Relaxed crystal structures

YSn2Ge (Cmcm), relaxed in r2SCAN:
{"group": "Cmcm", "cell": {"a": 4.329, "b": 21.912, "c": 4.15}, "sites": [["Y", "4c", 0, 0.4278, 0.25], ["Ge", "4c", 0, 0.0378, 0.25], ["Sn", "4c", 0, 0.6857, 0.25], ["Sn", "4c", 0, 0.8177, 0.25]]}

YGeSb2 (Cmcm), relaxed in r2SCAN:
{"group": "Cmcm", "cell": {"a": 4.179, "b": 25.991, "c": 4.037}, "sites": [["Y", "4c", 0, 0.4361, 0.25], ["Ge", "4c", 0, 0.031, 0.25], ["Sb", "4c", 0, 0.6798, 0.25], ["Sb", "4c", 0, 0.8464, 0.25]]}

YPb2Ge (Cmcm), relaxed in r2SCAN:
{"group": "Cmcm", "cell": {"a": 4.349, "b": 24.962, "c": 4.03}, "sites": [["Y", "4c", 0, 0.4398, 0.25], ["Ge", "4c", 0, 0.0353, 0.25], ["Pb", "4c", 0, 0.7058, 0.25], ["Pb", "4c", 0, 0.8431, 0.25]]}

YPb2Sn (Cmcm), relaxed in r2SCAN:
{"group": "Cmcm", "cell": {"a": 4.579, "b": 22.491, "c": 4.457}, "sites": [["Y", "4c", 0, 0.4288, 0.25], ["Sn", "4c", 0, 0.0452, 0.25], ["Pb", "4c", 0, 0.6852, 0.25], ["Pb", "4c", 0, 0.8219, 0.25]]}

YPdPt2 (P4/mmm), relaxed in LDA:
{"group": "P4/mmm", "cell": {"a": 4.002, "c": 4.078}, "sites": [["Y", "1a", 0, 0, 0], ["Pd", "1c", 0.5, 0.5, 0], ["Pt", "2e", 0, 0.5, 0.5]]}

YPbSnGe (Cmcm), relaxed in r2SCAN:
{"group": "Cmcm", "cell": {"a": 4.376, "b": 22.25, "c": 4.213}, "sites": [["Y", "4c", 0, 0.431, 0.25], ["Ge", "4c", 0, 0.038, 0.25], ["Pb", "4c", 0, 0.6917, 0.25], ["Sn", "4c", 0, 0.8265, 0.25]]}

YPb2Ge (Cmcm), relaxed in LDA:
{"group": "Cmcm", "cell": {"a": 4.01, "b": 25.379, "c": 3.941}, "sites": [["Y", "4c", 0, 0.4363, 0.25], ["Ge", "4c", 0, 0.0323, 0.25], ["Pb", "4c", 0, 0.2861, 0.25], ["Pb", "4c", 0, 0.1454, 0.25]]}

YPbSnGe (Cmcm), relaxed in LDA:
{"group": "Cmcm", "cell": {"a": 3.981, "b": 24.592, "c": 3.952}, "sites": [["Y", "4c", 0, 0.4326, 0.25], ["Ge", "4c", 0, 0.0329, 0.25], ["Pb", "4c", 0, 0.2882, 0.25], ["Sn", "4c", 0, 0.1446, 0.25]]}

YPbGe2 (Cmcm), relaxed in LDA:
{"group": "Cmcm", "cell": {"a": 3.92, "b": 23.179, "c": 3.924}, "sites": [["Y", "4c", 0, 0.4256, 0.25], ["Ge", "4c", 0, 0.0342, 0.25], ["Pb", "4c", 0, 0.2892, 0.25], ["Ge", "4c", 0, 0.1427, 0.25]]}

Y2PbSnGe2 (Pmmn), relaxed in r2SCAN:
{"group": "Pmmn", "origin": 1, "cell": {"a": 4.164, "b": 4.048, "c": 17.68}, "sites": [["Y", "2a", 0, 0, 0.0694], ["Y", "2b", 0, 0.5, 0.2461], ["Ge", "2a", 0, 0, 0.9021], ["Ge", "2b", 0, 0.5, 0.8023], ["Sn", "2b", 0, 0.5, 0.6479], ["Pb", "2b", 0, 0.5, 0.4435]]}

YAu3 (I4/mmm), relaxed in r2SCAN:
{"group": "I4/mmm", "cell": {"a": 4.474, "c": 7.959}, "sites": [["Y", "2a", 0, 0, 0], ["Au", "2b", 0, 0, 0.5], ["Au", "4d", 0, 0.5, 0.25]]}

YAu3 (Cmcm), relaxed in r2SCAN:
{"group": "Cmcm", "cell": {"a": 4.052, "b": 10.545, "c": 7.75}, "sites": [["Y", "4c", 0, 0.0546, 0.25], ["Au", "4c", 0, 0.76, 0.25], ["Au", "8f", 0, 0.3766, 0.0581]]}
